Relaxed surfaces of Al3Sc7 (Cmmm)

Miller indices refer to the conventional cell with roughly a = 4.4 Å, b = 22.1 Å, c = 4.4 Å. A slab's termination, or an adsorbate's site, needn't be the most stable one. Unless it was free, the lattice is the bulk crystal's, which may come from another functional.

A (010) slab (6 Al and 14 Sc atoms), relaxed in r2SCAN:
20
Lattice="4.278 0 0 0 4.4046 0 0 0 35.4583" pbc="T T F"
Sc 2.139 2.202 7.408
Al 0 0 7.745
Sc 2.139 0 9.737
Sc 0 2.202 9.777
Al 0 0 12.074
Sc 2.139 2.202 12.075
Sc 0 2.202 14.23
Sc 2.139 0 14.451
Al 0 0 16.578
Sc 2.139 2.202 16.665
Sc 2.139 0 18.793
Al 0 2.202 18.88
Sc 2.139 2.202 21.007
Sc 0 0 21.228
Sc 2.139 0 23.381
Al 0 2.202 23.383
Sc 0 0 25.68
Sc 2.139 2.202 25.719
Al 0 2.202 27.711
Sc 2.139 0 28.053
